Relaxed point defects in Hf9N6C4 (C2/c)

Each is one defect in a periodic cell, named by the atoms that it adds and removes. Nearby atoms may have rearranged, and its site needn't be the most stable one. Unless it was free, the lattice is the bulk crystal's, which may come from another functional.

One interstitial He atom (C16HeHf36N24), relaxed in r2SCAN with the lattice free:
77
Lattice="2.798 -8.0636 -0.0061 3.7423 -0.0027 -10.5308 4.6573 8.0682 10.5227" pbc="T T T"
C 4.659 -1.595 -9.234
He 5.599 -6.465 -7.906
Hf 5.598 -3.288 -7.908
C 3.732 -3.25 -6.592
C 6.543 -1.593 -6.575
N 6.596 -4.763 -6.528
N 3.789 -0.095 -6.507
Hf 4.641 -4.887 -5.318
Hf 7.465 -0.01 -5.276
Hf 4.585 1.62 -5.311
Hf 7.484 -3.196 -5.226
Hf 4.748 -1.64 -5.226
C 5.584 -6.492 -3.975
N 5.537 -3.311 -4.01
N 2.912 -1.614 -3.999
N 8.512 -1.611 -4.006
N 5.548 0.061 -4.026
C 5.596 3.227 -3.952
Hf 3.728 -6.523 -2.639
Hf 6.528 -4.794 -2.642
Hf 3.726 -3.221 -2.641
Hf 3.73 -0.044 -2.638
Hf 9.329 -0.042 -2.648
Hf 6.529 1.541 -2.641
Hf 6.527 4.844 -2.642
C 4.662 -4.837 -1.331
N 1.92 -3.309 -1.271
N 7.517 -3.31 -1.278
N 4.544 -1.613 -1.279
N 1.91 0.061 -1.255
N 7.506 0.063 -1.262
C 4.669 1.574 -1.312
C 7.462 3.227 -1.333
N 7.344 6.453 -1.283
Hf 5.57 -3.194 -0.064
Hf 2.708 -1.641 -0.055
Hf 8.306 -1.639 -0.063
Hf 8.37 4.87 -0.066
Hf 2.815 -4.886 0.039
Hf 5.591 -0.01 -0.011
Hf 2.879 1.622 0.039
Hf 8.472 1.623 0.027
Hf 5.613 3.177 0.041
Hf 8.394 8.053 -0.018
N 3.676 -0.081 1.239
N 9.267 -0.091 1.222
N 9.257 3.304 1.239
N 3.851 -6.47 1.252
C 3.721 -3.245 1.31
C 6.514 -1.593 1.289
N 6.639 1.594 1.257
N 3.666 3.292 1.256
C 6.52 4.819 1.309
Hf 4.661 -4.859 2.621
Hf 4.655 -1.56 2.619
Hf 1.861 0.023 2.625
Hf 7.448 0.024 2.619
Hf 7.453 3.205 2.62
Hf 4.655 4.775 2.622
Hf 7.455 6.501 2.618
C 5.59 -3.244 3.932
N 5.637 -0.08 4.006
N 2.673 1.595 3.986
N 8.26 1.595 3.986
N 5.646 3.293 3.991
C 5.6 6.474 3.954
Hf 6.436 1.624 5.208
Hf 3.702 3.179 5.207
Hf 6.603 -1.639 5.296
Hf 6.541 4.871 5.303
Hf 6.52 8.053 5.26
N 7.403 0.064 6.497
N 4.595 4.758 6.518
C 4.642 1.576 6.555
C 7.452 3.231 6.572
Hf 5.586 3.274 7.885
C 6.525 1.579 9.212
